Relaxed structures: P4/nmm ThOS(001) on P-3m1 MgAl2C2(0001)

3 cells of ThOS(001) on 5 of MgAl2C2(0001), with [110] along [1-100]; the film is strained by +3.9% and +0.0% in the plane and −1.8% along its normal. The learned potential PET-MAD placed the film on the substrate, for up to three pairs of terminations. DFT then relaxed up to 6 Å on each side of the interface, with the rest of the substrate held and the rest of the film rigid, and the same atoms of each slab alone.

The interface (40 Al, 40 C, 20 Mg, 24 O, 24 S and 24 Th atoms), relaxed in r2SCAN+rVV10:
172
Lattice="0 5.8304 0 -8.4155 -2.9152 0 0 0 64" pbc="T T F"
Al -6.733 -1.94 7.744
Al -5.05 0.975 7.744
Al -1.684 0.975 7.744
Al -3.367 3.89 7.744
Al -0.001 3.89 7.744
C -5.05 -0.969 8.175
C -6.733 1.946 8.175
C -3.367 1.946 8.175
C 0 1.946 8.175
C -1.683 4.861 8.175
Mg -8.415 -2.911 9.761
Mg -6.731 0.004 9.761
Mg -3.365 0.004 9.761
Mg -5.048 2.919 9.761
Mg -1.682 2.919 9.761
C -6.732 -1.942 11.317
C -5.049 0.973 11.317
C -1.682 0.973 11.317
C -3.365 3.888 11.317
C 0.001 3.888 11.317
Al -5.05 -0.971 11.778
Al -6.733 1.945 11.778
Al -3.367 1.944 11.778
Al -0.001 1.944 11.778
Al -1.684 4.86 11.778
Al -6.732 -1.944 13.51
Al -5.049 0.972 13.51
Al -1.683 0.972 13.51
Al -3.366 3.887 13.51
Al 0 3.887 13.51
C -5.049 -0.972 13.975
C -6.732 1.944 13.975
C -3.366 1.944 13.975
C 0 1.944 13.975
C -1.683 4.859 13.975
Mg -6.732 0 15.528
Mg -3.366 0 15.528
Mg 0 0 15.528
Mg -5.049 2.915 15.528
Mg -1.683 2.915 15.528
C -6.732 -1.944 17.082
C -5.049 0.972 17.082
C -1.683 0.972 17.082
C -3.366 3.887 17.082
C 0 3.887 17.082
Al -5.049 -0.972 17.546
Al -6.732 1.944 17.546
Al -3.366 1.944 17.546
Al 0 1.944 17.546
Al -1.683 4.859 17.546
Al -6.732 -1.944 19.27
Al -5.049 0.972 19.27
Al -1.683 0.972 19.27
Al -3.366 3.887 19.27
Al 0 3.887 19.27
C -5.049 -0.972 19.735
C -6.732 1.944 19.735
C -3.366 1.944 19.735
C 0 1.944 19.735
C -1.683 4.859 19.735
Mg -6.732 0 21.288
Mg -3.366 0 21.288
Mg 0 0 21.288
Mg -5.049 2.915 21.288
Mg -1.683 2.915 21.288
C -6.732 -1.944 22.842
C -5.049 0.972 22.842
C -1.683 0.972 22.842
C -3.366 3.887 22.842
C 0 3.887 22.842
Al -5.049 -0.972 23.306
Al -6.732 1.944 23.306
Al -3.366 1.944 23.306
Al 0 1.944 23.306
Al -1.683 4.859 23.306
Al -6.733 -1.957 25.042
Al -5.047 0.958 25.041
Al -1.683 0.992 25.054
Al -3.354 3.893 25.054
Al -0.012 3.893 25.055
C -8.414 -0.969 25.502
C -5.047 -0.984 25.459
C -6.734 1.931 25.459
C -3.367 1.947 25.501
C -1.683 4.879 25.531
Mg -6.758 -0.029 27.018
Mg -5.023 2.887 27.019
Mg -3.353 0.023 27.102
Mg -0.015 0.022 27.102
Mg -1.683 2.937 27.21
C -6.726 -1.966 28.457
C -5.058 0.95 28.458
C -8.404 0.988 28.661
C -3.38 3.903 28.663
Al -5.085 -0.974 28.943
C -1.684 1.036 28.893
Al -6.704 1.941 28.943
Al -8.322 -0.966 29.21
Al -3.467 1.948 29.211
Al -1.687 4.87 29.268
S -7.396 -1.107 31.591
S -4.385 1.806 31.592
S -1.683 4.631 31.657
Th -4.462 -1.209 32.748
Th -7.318 1.706 32.748
Th -1.682 1.715 32.703
O -5.886 0.276 33.978
O -3.09 0.265 34.014
O -0.274 0.265 34.013
O -5.893 3.191 33.978
O -3.082 3.201 34.037
O -0.283 3.202 34.037
Th -7.3 -1.187 35.352
Th -4.48 1.729 35.352
Th -1.682 4.645 35.369
S -4.487 -1.185 36.383
S -7.292 1.731 36.383
S -1.682 1.731 36.383
S -7.292 -1.183 38.237
S -4.487 1.732 38.237
S -1.682 4.647 38.237
Th -4.487 -1.185 39.309
Th -7.292 1.73 39.309
Th -1.682 1.73 39.309
O -5.891 0.273 40.626
O -3.085 0.274 40.626
O -0.28 0.274 40.626
O -5.89 3.189 40.626
O -3.086 3.189 40.626
O -0.279 3.189 40.626
Th -7.292 -1.183 41.941
Th -4.486 1.732 41.941
Th -1.681 4.647 41.941
S -4.487 -1.185 43.014
S -7.292 1.731 43.014
S -1.682 1.731 43.014
S -7.292 -1.183 44.868
S -4.487 1.732 44.868
S -1.682 4.647 44.868
Th -4.487 -1.185 45.94
Th -7.292 1.73 45.94
Th -1.682 1.73 45.94
O -5.891 0.273 47.257
O -3.085 0.274 47.257
O -0.28 0.274 47.257
O -5.89 3.189 47.257
O -3.086 3.189 47.257
O -0.279 3.189 47.257
Th -7.292 -1.183 48.572
Th -4.486 1.732 48.572
Th -1.681 4.647 48.572
S -4.487 -1.185 49.645
S -7.292 1.731 49.645
S -1.682 1.731 49.645
S -7.292 -1.183 51.499
S -4.487 1.732 51.499
S -1.682 4.647 51.499
Th -4.488 -1.185 52.568
Th -7.293 1.731 52.568
Th -1.682 1.731 52.568
O -5.888 0.273 53.872
O -3.083 0.273 53.87
O -0.278 0.273 53.872
O -5.888 3.189 53.87
O -3.083 3.188 53.872
O -0.277 3.189 53.87
Th -7.293 -1.188 55.158
Th -4.488 1.727 55.158
Th -1.683 4.642 55.158
S -4.491 -1.178 56.269
S -7.296 1.737 56.269
S -1.686 1.737 56.269

The strained slab of P4/nmm ThOS(001) alone (24 O, 24 S and 24 Th atoms), relaxed in r2SCAN+rVV10:
72
Lattice="0 5.8304 0 -8.4155 -2.9152 0 0 0 38.4" pbc="T T F"
S -7.293 -1.182 6.835
S -4.488 1.736 6.835
S -1.684 4.652 6.835
Th -4.488 -1.187 7.96
Th -7.293 1.731 7.96
Th -1.683 1.729 7.96
O -5.89 0.275 9.273
O -3.085 0.275 9.273
O -0.28 0.275 9.273
O -5.89 3.19 9.273
O -3.085 3.19 9.273
O -0.279 3.19 9.273
Th -7.293 -1.183 10.577
Th -4.488 1.731 10.578
Th -1.683 4.646 10.577
S -4.487 -1.183 11.642
S -7.292 1.732 11.642
S -1.682 1.732 11.642
S -7.292 -1.181 13.496
S -4.487 1.734 13.496
S -1.682 4.649 13.496
Th -4.487 -1.183 14.568
Th -7.292 1.732 14.568
Th -1.682 1.732 14.568
O -5.891 0.275 15.885
O -3.085 0.275 15.884
O -0.28 0.275 15.885
O -5.89 3.19 15.884
O -3.086 3.191 15.885
O -0.279 3.19 15.884
Th -7.292 -1.182 17.2
Th -4.486 1.734 17.2
Th -1.681 4.649 17.2
S -4.487 -1.183 18.273
S -7.292 1.732 18.273
S -1.682 1.732 18.273
S -7.292 -1.181 20.127
S -4.487 1.734 20.127
S -1.682 4.649 20.127
Th -4.487 -1.183 21.198
Th -7.292 1.732 21.198
Th -1.682 1.732 21.198
O -5.891 0.275 22.516
O -3.085 0.275 22.515
O -0.28 0.275 22.516
O -5.89 3.19 22.515
O -3.086 3.191 22.516
O -0.279 3.19 22.515
Th -7.292 -1.182 23.831
Th -4.486 1.734 23.831
Th -1.681 4.649 23.831
S -4.487 -1.183 24.904
S -7.292 1.732 24.904
S -1.682 1.732 24.904
S -7.292 -1.181 26.758
S -4.487 1.734 26.758
S -1.682 4.649 26.758
Th -4.488 -1.183 27.826
Th -7.293 1.732 27.826
Th -1.682 1.732 27.826
O -5.888 0.275 29.131
O -3.083 0.275 29.129
O -0.278 0.275 29.131
O -5.888 3.19 29.129
O -3.083 3.19 29.131
O -0.277 3.19 29.129
Th -7.293 -1.186 30.417
Th -4.488 1.729 30.417
Th -1.683 4.644 30.417
S -4.491 -1.176 31.527
S -7.296 1.739 31.527
S -1.686 1.739 31.527
